Relaxed structures from a DFT study of Al on Zr's site next to a vacancy of O in ZrO2 (P21/c)

They can include metastable forms and reference structures, such as a clean host or a free molecule. Learned potentials proposed many of the starting structures, and made any amorphous part.

A periodic cell (AlO95Zr47, charge +1), relaxed in HSE06:
143
Lattice="-4.2653 -10.3944 -5.2491 4.2653 -10.3944 5.2491 -11.1837 5.1972 5.2491" pbc="T T T"
Zr -3.408 -10.218 -3.805
O -4.931 -9.087 -2.819
O -4.479 -6.543 -2.509
O -4.478 -11.75 -2.448
O -7.745 -9.5 -1.864
O -2.619 -9.494 -1.873
O -2.589 -4.174 -1.872
O -2.581 -14.699 -1.833
Zr -6.043 -10.607 -1.529
Zr -6.089 -5.481 -1.542
Zr -3.782 -13.23 -1.056
Zr -8.972 -8.032 -1.101
Zr -3.79 -8.025 -1.123
O -2.086 -17.296 -0.801
O -7.241 -12.073 -0.795
O -2.094 -12.089 -0.769
O -7.272 -6.915 -0.776
O -2.115 -6.862 -0.776
O -12.458 -6.841 -0.76
O -5.368 -14.343 -0.107
O -0.209 -14.324 -0.118
O -10.544 -9.114 -0.122
O -5.362 -9.129 -0.148
O -0.234 -9.117 -0.129
O -5.413 -3.968 -0.141
O -0.276 -3.954 -0.09
O -10.535 -3.927 -0.119
O -4.918 -11.662 0.147
O -10.087 -6.466 0.12
O -4.928 -6.464 0.126
O 0.039 -1.395 0.179
O -3.022 -3.409 0.641
O -3.031 -13.906 0.801
O -8.182 -8.718 0.764
O -3.028 -8.699 0.774
O -13.377 -3.502 0.774
O -8.194 -3.505 0.78
Zr -1.34 -17.985 1.07
Zr -6.491 -12.765 1.106
Zr -1.34 -12.761 1.091
Zr -11.661 -7.572 1.101
Zr -6.49 -7.575 1.104
Zr -1.324 -7.588 1.097
Zr -11.659 -2.368 1.101
Zr -6.523 -2.359 1.117
Zr -1.284 -2.472 1.258
Zr -4.263 -15.384 1.529
Zr 0.908 -15.364 1.511
Zr -9.395 -10.165 1.529
Zr -4.244 -10.169 1.523
Zr -9.41 -4.977 1.524
Zr -4.223 -4.972 1.516
Zr 0.931 -5 1.523
Zr -4.236 0.203 1.521
Zr 0.94 -10.192 1.558
O -2.556 -16.535 1.832
O -2.532 -11.284 1.841
O -12.882 -6.106 1.837
O -2.529 -6.08 1.827
O -7.718 -0.884 1.835
O -2.527 -0.927 1.778
O -7.702 -11.303 1.858
O -7.716 -6.129 1.863
O -5.817 -14.252 2.505
O -0.715 -14.296 2.498
O -10.966 -9.053 2.504
O -0.603 -9.094 2.508
O -5.809 -9.047 2.501
O -10.975 -3.853 2.5
O -5.793 -3.855 2.472
O -5.818 1.333 2.501
O -0.634 -3.897 2.557
O -5.369 -16.926 2.75
O -10.5 -11.719 2.731
O -5.379 -1.319 2.73
O -0.208 -11.766 2.767
O -5.36 -11.716 2.763
O -0.215 -6.556 2.751
O -10.536 -6.515 2.75
O -5.351 -6.501 2.752
O -10.542 -1.306 2.757
O -3.429 -4.237 3.336
O -3.497 -14.711 3.41
O -8.601 -14.635 3.359
O -3.474 -9.476 3.405
O 1.77 -9.516 3.446
O -8.615 -9.445 3.402
O -8.623 -4.264 3.378
O -8.663 0.945 3.414
Zr -6.939 -15.809 3.726
Zr -12.058 -10.611 3.72
Zr -6.931 -10.606 3.74
Zr -1.794 -10.607 3.727
Zr -12.104 -5.397 3.716
Zr -6.938 -5.401 3.722
Zr -1.772 -5.444 3.739
Zr -12.096 -0.204 3.739
Zr -6.964 -0.183 3.714
Zr 0.26 -13.306 4.107
Zr -9.829 -13.218 4.131
Zr 0.508 -8.056 4.146
Zr -9.854 -2.82 4.143
Zr -4.678 -2.802 4.123
Zr -4.699 -13.215 4.151
Zr -9.832 -7.992 4.159
Zr -4.703 -8.013 4.162
Zr -9.915 2.464 4.168
O -8.149 -12.06 4.491
O -2.974 -12.102 4.461
O -3.007 -6.873 4.471
O -8.157 -1.678 4.451
O -8.185 -6.793 4.559
O -11.368 -14.463 4.95
O -1.101 -9.15 5.125
O -6.267 -9.118 5.142
O -6.237 -3.921 5.087
O -5.802 -1.245 5.347
O -10.952 -11.673 5.363
O -5.81 -11.657 5.387
O -0.63 -11.693 5.353
O -10.947 -6.451 5.397
O -5.817 -6.467 5.401
O -0.652 -6.481 5.372
O -10.948 -1.275 5.375
O -9.07 -8.68 6.033
O -3.92 -8.703 6.022
O 1.225 -8.703 6.028
O -9.049 -3.545 6.015
O -3.906 -3.507 5.987
O -9.111 1.712 6.035
Zr -2.216 -7.586 6.347
Zr -7.362 -2.348 6.298
Zr -7.4 -7.516 6.415
Zr -5.154 -10.141 6.789
Zr -5.103 -4.98 6.758
O -8.6 -11.28 7.108
O -3.431 -6.116 7.097
O -8.568 -0.904 7.078
O -8.592 -6.141 7.353
O -6.718 -3.827 7.672
O -6.714 -8.983 7.779
O -6.281 -6.36 8.084
Al -7.702 -5.028 8.628

A periodic cell (AlO95Zr47, net moment 1 μB), relaxed in HSE06:
143
Lattice="-4.2653 -10.3944 -5.2491 4.2653 -10.3944 5.2491 -11.1837 5.1972 5.2491" pbc="T T T"
Zr -3.399 -10.227 -3.795
O -4.93 -9.075 -2.811
O -4.487 -11.728 -2.452
O -4.473 -6.537 -2.506
O -7.746 -9.492 -1.86
O -2.614 -9.5 -1.864
O -2.584 -4.24 -1.856
O -2.59 -14.69 -1.843
Zr -6.044 -10.611 -1.529
Zr -6.055 -5.44 -1.533
Zr -3.797 -13.219 -1.084
Zr -8.957 -8.021 -1.106
Zr -3.79 -8.029 -1.125
O -2.091 -17.288 -0.797
O -7.245 -12.081 -0.795
O -2.095 -12.095 -0.777
O -12.429 -6.86 -0.777
O -7.258 -6.897 -0.782
O -2.105 -6.881 -0.784
O -5.37 -14.333 -0.118
O -0.21 -14.332 -0.125
O -10.527 -9.117 -0.129
O -5.364 -9.128 -0.147
O -0.232 -9.126 -0.13
O -0.251 -3.962 -0.113
O -10.534 -3.931 -0.125
O -5.389 -3.948 -0.125
O -4.92 -11.661 0.144
O -10.074 -6.463 0.117
O -4.922 -6.466 0.125
O -3.044 -3.489 0.74
O -3.032 -13.902 0.79
O -8.182 -8.708 0.769
O -3.031 -8.705 0.773
O -13.378 -3.501 0.771
O -8.195 -3.505 0.78
Zr -1.344 -17.981 1.077
Zr -6.491 -12.768 1.103
Zr -1.333 -12.771 1.101
Zr -11.653 -7.577 1.092
Zr -6.488 -7.574 1.099
Zr -1.33 -7.582 1.097
Zr -11.659 -2.374 1.092
Zr -6.504 -2.371 1.107
Zr -1.325 -2.416 1.163
Zr -4.249 -15.377 1.523
Zr 0.905 -15.367 1.518
Zr -9.394 -10.168 1.524
Zr -4.242 -10.172 1.523
Zr 0.918 -10.182 1.545
Zr -9.406 -4.978 1.523
Zr -4.24 -4.977 1.522
Zr 0.912 -4.978 1.515
Zr -4.24 0.212 1.514
O -2.541 -16.517 1.833
O -7.696 -11.295 1.847
O -2.533 -11.294 1.842
O -12.851 -6.1 1.834
O -2.54 -6.102 1.836
O -7.708 -0.887 1.829
O -2.538 -0.907 1.798
O -7.708 -6.118 1.853
O -5.813 -14.255 2.499
O -0.682 -14.276 2.494
O -10.963 -9.056 2.499
O -5.81 -9.057 2.496
O -0.624 -9.079 2.505
O -10.973 -3.855 2.496
O -5.81 -3.859 2.489
O -0.656 -3.881 2.519
O -5.815 1.337 2.494
O -5.365 -16.923 2.744
O -10.504 -11.72 2.733
O -0.21 -6.548 2.745
O -10.529 -1.313 2.748
O -5.373 -1.324 2.734
O -5.362 -11.723 2.758
O -0.199 -11.738 2.766
O -10.52 -6.522 2.751
O -5.367 -6.522 2.761
O -8.612 -14.651 3.369
O -3.487 -14.7 3.406
O -8.621 -9.462 3.407
O -3.476 -9.484 3.404
O 1.756 -9.491 3.42
O -8.629 -4.278 3.387
O -3.465 -4.277 3.385
O -8.654 0.936 3.405
Zr -6.935 -15.812 3.721
Zr -12.068 -10.612 3.714
Zr -6.931 -10.611 3.737
Zr -1.783 -10.618 3.727
Zr -12.099 -5.409 3.716
Zr -6.937 -5.408 3.726
Zr -1.773 -5.432 3.725
Zr -12.085 -0.214 3.733
Zr -6.959 -0.186 3.707
Zr -9.845 -13.231 4.136
Zr -4.694 -13.215 4.15
Zr 0.501 -8.046 4.137
Zr -9.852 -2.82 4.141
Zr -4.685 -2.809 4.132
Zr 0.393 -13.254 4.15
Zr -9.832 -8 4.157
Zr -4.698 -8.02 4.158
Zr -9.912 2.465 4.168
O -8.151 -1.682 4.445
O -8.147 -12.077 4.474
O -2.984 -12.096 4.463
O -2.997 -6.884 4.467
O -8.167 -6.829 4.529
O -11.385 -14.482 4.956
O -6.263 -9.124 5.135
O -1.101 -9.14 5.118
O -6.246 -3.928 5.1
O -10.954 -11.682 5.365
O -5.811 -11.66 5.38
O -0.648 -11.675 5.366
O -10.949 -6.459 5.389
O -5.814 -6.47 5.408
O -0.65 -6.468 5.368
O -10.949 -1.278 5.372
O -5.806 -1.247 5.352
O -10.98 3.785 5.483
O -9.079 -8.672 6.046
O -3.917 -8.701 6.022
O 1.219 -8.691 6.027
O -9.063 -3.521 6.011
O -3.921 -3.495 6.011
O -9.076 1.689 6.023
Zr -2.215 -7.579 6.339
Zr -7.375 -2.345 6.305
Zr -7.4 -7.518 6.413
Zr -5.145 -10.146 6.786
Zr -5.117 -4.979 6.766
O -8.587 -11.284 7.091
O -3.433 -6.11 7.09
O -8.576 -0.901 7.08
O -8.576 -6.08 7.252
O -6.729 -3.827 7.685
O -6.705 -8.989 7.766
O -6.306 -6.368 8.089
Al -7.739 -5.044 8.622

A periodic cell (AlO95Zr47, charge -1), relaxed in HSE06:
143
Lattice="-4.2653 -10.3944 -5.2491 4.2653 -10.3944 5.2491 -11.1837 5.1972 5.2491" pbc="T T T"
Zr -3.371 -10.223 -3.781
O -4.925 -9.065 -2.811
O -4.475 -6.528 -2.495
O -4.504 -11.715 -2.446
O -2.589 -4.283 -1.853
O -2.6 -14.685 -1.839
O -7.749 -9.473 -1.846
O -2.608 -9.504 -1.848
Zr -6.058 -10.614 -1.518
Zr -6.028 -5.4 -1.515
Zr -3.811 -13.213 -1.094
Zr -8.953 -8.006 -1.1
Zr -3.793 -8.029 -1.124
O -2.12 -17.291 -0.786
O -7.267 -12.08 -0.774
O -2.106 -12.093 -0.777
O -12.406 -6.894 -0.778
O -7.248 -6.88 -0.777
O -2.103 -6.89 -0.791
O -5.376 -14.326 -0.12
O -0.228 -14.345 -0.124
O -10.513 -9.127 -0.128
O -5.368 -9.118 -0.143
O -0.229 -9.125 -0.129
O -0.232 -3.962 -0.127
O -10.528 -3.941 -0.124
O -5.352 -3.91 -0.125
O -4.935 -11.658 0.148
O -10.07 -6.468 0.123
O -4.917 -6.447 0.131
O -3.041 -13.9 0.79
O -8.185 -8.702 0.786
O -3.043 -8.698 0.778
O -13.379 -3.53 0.772
O -8.189 -3.508 0.787
O -3.02 -3.484 0.757
Zr -1.362 -17.979 1.087
Zr -6.5 -12.779 1.107
Zr -1.339 -12.773 1.107
Zr -11.648 -7.591 1.095
Zr -6.482 -7.564 1.101
Zr -1.34 -7.574 1.097
Zr -11.679 -2.393 1.076
Zr -6.488 -2.374 1.099
Zr -1.313 -2.345 1.105
Zr -4.247 -15.377 1.526
Zr 0.89 -15.383 1.518
Zr -9.392 -10.17 1.521
Zr -4.252 -10.169 1.529
Zr 0.905 -10.159 1.523
Zr -9.408 -4.981 1.526
Zr -4.238 -4.951 1.517
Zr 0.907 -4.973 1.515
Zr -4.253 0.219 1.527
O -2.534 -16.505 1.842
O -7.704 -11.301 1.844
O -2.55 -11.298 1.843
O -2.546 -6.09 1.832
O -7.697 -0.885 1.818
O -12.822 -6.105 1.851
O -7.701 -6.108 1.851
O -2.56 -0.903 1.859
O -5.814 -14.261 2.502
O -0.656 -14.252 2.502
O -10.965 -9.078 2.5
O -5.821 -9.057 2.497
O -0.662 -9.063 2.498
O -10.97 -3.861 2.496
O -5.822 -3.86 2.512
O -0.658 -3.859 2.506
O -5.819 1.344 2.497
O -5.347 -16.919 2.747
O -10.565 -11.785 2.742
O -0.222 -6.54 2.745
O -10.524 -1.319 2.745
O -5.372 -1.329 2.746
O -5.37 -11.73 2.761
O -0.215 -11.719 2.752
O -10.505 -6.539 2.753
O -5.368 -6.522 2.761
O -8.644 -14.703 3.401
O -3.477 -14.689 3.409
O -8.646 -9.503 3.417
O -3.488 -9.486 3.407
O 1.704 -9.501 3.4
O -8.64 -4.301 3.408
O -3.474 -4.27 3.39
O -8.652 0.92 3.4
Zr -6.948 -15.825 3.716
Zr -12.097 -10.631 3.717
Zr -6.948 -10.637 3.744
Zr -1.787 -10.617 3.728
Zr -12.087 -5.418 3.722
Zr -6.944 -5.425 3.736
Zr -1.779 -5.419 3.721
Zr -12.077 -0.219 3.725
Zr -6.96 -0.197 3.711
Zr -9.898 -13.289 4.094
Zr 0.537 -13.164 4.148
Zr 0.478 -8.052 4.131
Zr -9.835 -2.811 4.147
Zr -4.696 -13.218 4.155
Zr -9.847 -8.021 4.157
Zr -4.71 -8.019 4.162
Zr -4.697 -2.817 4.16
Zr -9.899 2.451 4.164
O -8.15 -12.119 4.449
O -8.126 -1.706 4.426
O -2.991 -12.092 4.466
O 2.259 -12.009 4.46
O -8.161 -6.879 4.487
O -3.005 -6.878 4.465
O -11.428 -14.556 4.905
O -6.269 -9.144 5.131
O -1.113 -9.133 5.116
O -6.28 -3.945 5.161
O -10.981 -11.702 5.373
O -5.818 -11.674 5.38
O -0.65 -11.655 5.372
O -10.961 -6.466 5.376
O -5.835 -6.484 5.407
O -0.66 -6.459 5.371
O -10.953 -1.277 5.37
O -5.801 -1.257 5.371
O -10.813 3.749 5.563
O -9.094 -8.686 6.047
O -3.927 -8.701 6.021
O 1.211 -8.701 6.026
O -9.07 -3.491 6.03
O -3.92 -3.518 6.017
O -9.043 1.653 6.015
Zr -2.233 -7.564 6.344
Zr -7.347 -2.371 6.344
Zr -7.415 -7.526 6.402
Zr -5.146 -10.158 6.779
Zr -5.178 -4.952 6.796
O -8.587 -11.294 7.077
O -8.606 -6.067 7.134
O -3.44 -6.127 7.118
O -8.594 -0.905 7.091
O -6.702 -8.999 7.755
O -6.394 -6.374 8.116
Al -8.013 -5.431 8.869

A periodic cell (AlO95Zr47, charge +1), relaxed in DD-r2SCAN (20.6% exact exchange):
143
Lattice="-4.2734 -10.3983 -5.2344 4.2734 -10.3983 5.2344 -11.1317 5.1992 5.2344" pbc="T T T"
Zr -3.416 -10.229 -3.793
O -4.935 -9.09 -2.802
O -4.465 -11.756 -2.451
O -4.465 -6.548 -2.509
O -2.594 -4.189 -1.854
O -2.597 -14.731 -1.807
O -7.745 -9.528 -1.839
O -2.634 -9.52 -1.849
Zr -6.029 -10.608 -1.524
Zr -6.074 -5.48 -1.539
Zr -3.777 -13.232 -1.054
Zr -8.951 -8.032 -1.099
Zr -3.784 -8.024 -1.118
O -2.064 -17.33 -0.819
O -7.206 -12.102 -0.81
O -2.074 -12.118 -0.787
O -12.41 -6.867 -0.775
O -7.235 -6.942 -0.794
O -2.097 -6.885 -0.79
O -5.36 -14.353 -0.101
O -0.217 -14.332 -0.112
O -10.522 -9.122 -0.116
O -5.354 -9.136 -0.139
O -0.24 -9.124 -0.121
O -5.402 -3.97 -0.134
O -0.281 -3.959 -0.085
O -10.512 -3.933 -0.112
O -4.895 -11.666 0.138
O -10.049 -6.47 0.114
O -4.905 -6.466 0.118
O 0.033 -1.391 0.161
O -3.02 -3.401 0.652
O -3.035 -13.89 0.817
O -8.17 -8.703 0.779
O -3.031 -8.683 0.792
O -13.353 -3.486 0.791
O -8.182 -3.489 0.794
Zr -1.326 -18.003 1.064
Zr -6.466 -12.778 1.103
Zr -1.331 -12.773 1.088
Zr -11.623 -7.581 1.099
Zr -6.464 -7.586 1.1
Zr -1.313 -7.598 1.095
Zr -11.621 -2.378 1.098
Zr -6.498 -2.368 1.115
Zr -1.277 -2.476 1.252
Zr -4.243 -15.398 1.524
Zr 0.911 -15.376 1.505
Zr -9.363 -10.176 1.523
Zr -4.227 -10.18 1.52
Zr -9.378 -4.987 1.519
Zr -4.205 -4.982 1.512
Zr 0.932 -5.009 1.52
Zr -4.219 0.196 1.518
Zr 0.943 -10.206 1.559
O -2.522 -16.521 1.807
O -7.657 -11.289 1.835
O -2.502 -11.269 1.817
O -12.824 -6.088 1.812
O -7.672 -6.115 1.84
O -2.497 -6.064 1.804
O -7.673 -0.867 1.813
O -2.502 -0.914 1.762
O -5.795 -14.258 2.504
O -0.707 -14.3 2.497
O -10.932 -9.058 2.503
O -5.79 -9.051 2.501
O -0.596 -9.098 2.509
O -10.941 -3.856 2.499
O -5.774 -3.858 2.472
O -5.798 1.332 2.5
O -0.628 -3.897 2.556
O -5.335 -16.937 2.736
O -10.452 -11.729 2.717
O -5.326 -11.724 2.749
O -0.194 -6.563 2.738
O -10.489 -6.521 2.737
O -5.317 -6.508 2.738
O -10.492 -1.313 2.744
O -5.347 -1.325 2.719
O -0.193 -11.774 2.753
O -3.42 -4.26 3.344
O -8.577 -14.661 3.368
O -3.488 -14.74 3.418
O -8.591 -9.469 3.408
O -3.467 -9.504 3.416
O -8.599 -4.287 3.384
O -8.64 0.921 3.425
O 1.766 -9.548 3.462
Zr -6.901 -15.812 3.715
Zr -12.008 -10.612 3.709
Zr -6.896 -10.607 3.729
Zr -1.773 -10.608 3.718
Zr -12.053 -5.396 3.707
Zr -6.9 -5.4 3.711
Zr -1.749 -5.444 3.729
Zr -12.043 -0.202 3.729
Zr -6.928 -0.183 3.706
Zr 0.277 -13.306 4.098
Zr -9.788 -13.221 4.12
Zr -4.669 -13.217 4.138
Zr 0.522 -8.057 4.136
Zr -9.789 -7.993 4.147
Zr -9.81 -2.82 4.132
Zr -4.65 -2.8 4.115
Zr -4.675 -8.013 4.151
Zr -9.87 2.466 4.155
O -2.931 -12.132 4.43
O -2.964 -6.9 4.441
O -8.099 -1.704 4.423
O -8.094 -12.087 4.462
O -8.132 -6.812 4.533
O -11.328 -14.465 4.949
O -1.085 -9.157 5.117
O -6.238 -9.125 5.134
O -6.207 -3.927 5.082
O -10.892 -11.675 5.342
O -0.602 -11.696 5.335
O -5.757 -1.247 5.328
O -5.765 -11.662 5.366
O -10.888 -6.453 5.377
O -5.772 -6.47 5.38
O -0.619 -6.485 5.351
O -10.888 -1.276 5.356
O -9.034 -8.669 6.029
O -3.901 -8.687 6.025
O 1.229 -8.686 6.033
O -9.012 -3.535 6.018
O -3.888 -3.489 5.991
O -9.08 1.735 6.04
Zr -2.183 -7.596 6.329
Zr -7.314 -2.359 6.284
Zr -7.351 -7.528 6.397
Zr -5.066 -4.989 6.743
Zr -5.114 -10.154 6.77
O -8.499 -0.884 7.039
O -8.531 -11.267 7.072
O -3.377 -6.099 7.059
O -8.53 -6.139 7.33
O -6.68 -3.834 7.665
O -6.67 -8.991 7.762
O -6.224 -6.369 8.056
Al -7.654 -5.035 8.621

A periodic cell (AlO95Zr47, charge -1), relaxed in DD-r2SCAN (20.6% exact exchange):
143
Lattice="-4.2734 -10.3983 -5.2344 4.2734 -10.3983 5.2344 -11.1317 5.1992 5.2344" pbc="T T T"
Zr -3.379 -10.233 -3.768
O -4.932 -9.07 -2.793
O -4.463 -6.537 -2.496
O -4.494 -11.722 -2.445
O -2.618 -14.716 -1.812
O -7.75 -9.502 -1.821
O -2.625 -9.531 -1.822
O -2.604 -4.307 -1.828
Zr -6.045 -10.616 -1.512
Zr -6.015 -5.402 -1.513
Zr -3.806 -13.215 -1.089
Zr -8.933 -8.008 -1.096
Zr -3.789 -8.028 -1.119
O -2.098 -17.323 -0.805
O -7.234 -12.108 -0.787
O -2.086 -12.123 -0.793
O -12.358 -6.921 -0.794
O -7.214 -6.908 -0.792
O -2.084 -6.916 -0.808
O -0.236 -14.352 -0.116
O -5.368 -14.337 -0.112
O -10.491 -9.135 -0.12
O -5.362 -9.127 -0.133
O -0.237 -9.131 -0.122
O -0.239 -3.965 -0.119
O -10.507 -3.946 -0.116
O -5.345 -3.917 -0.118
O -4.912 -11.663 0.142
O -10.033 -6.47 0.117
O -4.895 -6.452 0.124
O -3.045 -13.885 0.809
O -8.175 -8.686 0.805
O -3.047 -8.681 0.796
O -13.359 -3.507 0.791
O -8.179 -3.49 0.804
O -3.023 -3.468 0.771
Zr -1.347 -17.999 1.079
Zr -6.476 -12.792 1.106
Zr -1.328 -12.784 1.105
Zr -11.609 -7.6 1.093
Zr -6.459 -7.575 1.099
Zr -1.33 -7.584 1.094
Zr -11.642 -2.401 1.074
Zr -6.464 -2.383 1.097
Zr -1.304 -2.353 1.102
Zr -4.228 -15.392 1.522
Zr 0.893 -15.395 1.514
Zr -9.363 -10.183 1.521
Zr -4.236 -10.181 1.527
Zr 0.908 -10.169 1.521
Zr -9.377 -4.99 1.523
Zr -4.221 -4.962 1.513
Zr 0.907 -4.982 1.512
Zr -4.237 0.212 1.524
O -2.502 -16.496 1.816
O -7.659 -11.286 1.822
O -2.52 -11.282 1.82
O -12.764 -6.086 1.826
O -7.656 -6.09 1.829
O -2.515 -6.074 1.809
O -7.652 -0.866 1.795
O -2.532 -0.887 1.84
O -5.793 -14.268 2.502
O -0.652 -14.258 2.502
O -10.933 -9.078 2.501
O -5.804 -9.061 2.499
O -0.658 -9.067 2.499
O -10.938 -3.862 2.496
O -5.803 -3.863 2.512
O -0.654 -3.859 2.506
O -5.801 1.343 2.498
O -5.314 -16.932 2.734
O -10.513 -11.784 2.728
O -5.337 -11.738 2.748
O -0.197 -11.728 2.739
O -10.459 -6.544 2.741
O -5.334 -6.529 2.749
O -0.203 -6.547 2.732
O -10.477 -1.324 2.733
O -5.339 -1.335 2.734
O -8.619 -14.729 3.413
O -3.469 -14.72 3.419
O -8.626 -9.53 3.43
O -3.482 -9.513 3.418
O 1.699 -9.527 3.409
O -8.62 -4.328 3.419
O -3.465 -4.295 3.397
O -8.63 0.894 3.411
Zr -6.911 -15.828 3.706
Zr -12.047 -10.629 3.709
Zr -6.913 -10.637 3.735
Zr -1.767 -10.618 3.719
Zr -12.038 -5.416 3.712
Zr -6.908 -5.423 3.727
Zr -1.757 -5.418 3.711
Zr -12.026 -0.215 3.716
Zr -6.924 -0.196 3.703
Zr -9.855 -13.288 4.083
Zr -4.668 -13.221 4.144
Zr 0.549 -13.167 4.137
Zr 0.491 -8.052 4.121
Zr -9.804 -8.019 4.146
Zr -9.792 -2.809 4.136
Zr -4.683 -8.018 4.154
Zr -4.668 -2.817 4.15
Zr -9.853 2.453 4.153
O -8.095 -12.147 4.419
O -2.95 -12.121 4.435
O 2.281 -12.029 4.432
O -2.964 -6.903 4.436
O -8.068 -1.733 4.395
O -8.104 -6.905 4.458
O -11.39 -14.56 4.901
O -6.242 -9.149 5.126
O -1.099 -9.141 5.11
O -6.25 -3.951 5.154
O -0.629 -6.464 5.349
O -10.894 -1.276 5.349
O -10.921 -11.703 5.35
O -5.774 -11.678 5.359
O -0.621 -11.66 5.351
O -10.902 -6.467 5.357
O -5.791 -6.486 5.389
O -5.757 -1.259 5.352
O -10.759 3.754 5.54
O -3.909 -8.685 6.026
O 1.215 -8.686 6.028
O -9.038 -3.47 6.033
O -3.899 -3.504 6.019
O -9.009 1.672 6.019
O -9.063 -8.667 6.051
Zr -2.201 -7.573 6.328
Zr -7.301 -2.379 6.331
Zr -7.368 -7.536 6.386
Zr -5.107 -10.171 6.761
Zr -5.143 -4.961 6.785
O -8.517 -11.275 7.038
O -3.388 -6.11 7.082
O -8.535 -6.046 7.1
O -8.525 -0.885 7.054
O -6.66 -9.004 7.741
O -6.341 -6.379 8.094
Al -7.96 -5.434 8.848

A periodic cell (AlO95Zr47, charge +1), relaxed in r2SCAN:
143
Lattice="-4.2817 -10.4501 -5.2588 4.2817 -10.4501 5.2588 -11.1779 5.2251 5.2588" pbc="T T T"
Zr -3.426 -10.275 -3.813
O -4.951 -9.134 -2.816
O -4.472 -11.814 -2.462
O -4.474 -6.581 -2.519
O -2.641 -9.57 -1.852
O -2.601 -4.21 -1.858
O -2.604 -14.808 -1.81
O -7.77 -9.579 -1.842
Zr -6.046 -10.666 -1.529
Zr -6.092 -5.512 -1.544
Zr -3.79 -13.303 -1.061
Zr -8.984 -8.077 -1.106
Zr -3.798 -8.069 -1.126
O -2.068 -17.421 -0.829
O -7.23 -12.167 -0.818
O -2.08 -12.182 -0.796
O -7.259 -6.981 -0.804
O -12.451 -6.907 -0.786
O -2.104 -6.921 -0.799
O -5.382 -14.425 -0.102
O -0.221 -14.404 -0.114
O -10.562 -9.168 -0.117
O -5.375 -9.182 -0.141
O -0.245 -9.17 -0.124
O -10.553 -3.954 -0.114
O -5.426 -3.991 -0.136
O -0.286 -3.978 -0.087
O -4.909 -11.724 0.14
O -10.081 -6.501 0.115
O -4.919 -6.497 0.121
O 0.033 -1.395 0.159
O -3.033 -3.418 0.661
O -3.048 -13.956 0.826
O -8.201 -8.742 0.788
O -3.043 -8.722 0.801
O -13.402 -3.498 0.801
O -8.213 -3.502 0.804
Zr -1.33 -18.086 1.072
Zr -6.488 -12.837 1.11
Zr -1.335 -12.832 1.096
Zr -11.663 -7.614 1.106
Zr -6.486 -7.618 1.107
Zr -1.317 -7.631 1.103
Zr -11.662 -2.384 1.106
Zr -6.521 -2.375 1.122
Zr -1.282 -2.484 1.257
Zr -4.262 -15.47 1.529
Zr 0.91 -15.447 1.512
Zr -9.4 -10.223 1.528
Zr -4.246 -10.226 1.524
Zr -9.415 -5.007 1.524
Zr -4.223 -5.001 1.517
Zr 0.932 -5.028 1.525
Zr -4.236 0.2 1.523
Zr 0.939 -10.252 1.562
O -2.532 -16.6 1.81
O -7.686 -11.342 1.838
O -2.513 -11.321 1.821
O -12.871 -6.113 1.814
O -7.7 -6.14 1.842
O -2.508 -6.092 1.809
O -7.702 -0.867 1.817
O -2.513 -0.916 1.767
O -0.718 -14.372 2.507
O -5.823 -14.329 2.515
O -10.978 -9.102 2.513
O -5.817 -9.095 2.511
O -0.605 -9.143 2.519
O -10.987 -3.874 2.509
O -5.801 -3.876 2.482
O -5.825 1.339 2.51
O -0.637 -3.916 2.567
O -5.354 -17.023 2.75
O -10.489 -11.789 2.731
O -5.366 -1.332 2.734
O -5.345 -11.784 2.763
O -0.193 -11.834 2.766
O -10.527 -6.555 2.75
O -0.195 -6.597 2.752
O -5.337 -6.542 2.754
O -10.53 -1.32 2.758
O -3.506 -14.817 3.44
O -8.612 -14.739 3.39
O -3.485 -9.555 3.437
O -8.627 -9.521 3.429
O -8.635 -4.314 3.407
O -3.438 -4.288 3.368
O -8.676 0.921 3.447
O 1.766 -9.603 3.484
Zr -6.928 -15.896 3.735
Zr -12.053 -10.67 3.729
Zr -6.922 -10.664 3.749
Zr -1.783 -10.666 3.737
Zr -1.758 -5.477 3.748
Zr -12.098 -5.427 3.726
Zr -6.927 -5.432 3.73
Zr -12.089 -0.207 3.748
Zr -6.956 -0.188 3.725
Zr 0.27 -13.376 4.117
Zr -9.829 -13.291 4.138
Zr -9.852 -2.838 4.149
Zr -4.674 -2.819 4.131
Zr -4.694 -13.288 4.156
Zr -4.699 -8.058 4.168
Zr 0.519 -8.103 4.154
Zr -9.832 -8.038 4.164
Zr -9.913 2.475 4.172
O -2.947 -12.195 4.446
O -8.133 -1.717 4.438
O -8.127 -12.151 4.478
O -8.164 -6.854 4.545
O -2.979 -6.939 4.456
O -11.375 -14.541 4.971
O -1.098 -9.204 5.14
O -6.239 -3.948 5.105
O -6.27 -9.172 5.156
O -0.609 -11.754 5.362
O -10.933 -11.731 5.368
O -5.788 -11.719 5.392
O -10.93 -6.483 5.402
O -5.796 -6.502 5.409
O -0.624 -6.517 5.378
O -10.93 -1.281 5.381
O -5.781 -1.252 5.354
O -3.912 -3.501 6.026
O -9.075 -8.709 6.062
O -3.922 -8.727 6.058
O 1.227 -8.726 6.066
O -9.054 -3.547 6.052
O -9.122 1.749 6.074
Zr -7.347 -2.366 6.316
Zr -7.384 -7.56 6.428
Zr -2.196 -7.63 6.36
Zr -5.143 -10.2 6.8
Zr -5.093 -5.009 6.772
O -8.57 -11.319 7.099
O -3.398 -6.126 7.086
O -8.537 -0.883 7.066
O -8.569 -6.163 7.353
O -6.718 -3.853 7.701
O -6.706 -9.033 7.796
O -6.259 -6.399 8.099
Al -7.691 -5.065 8.661
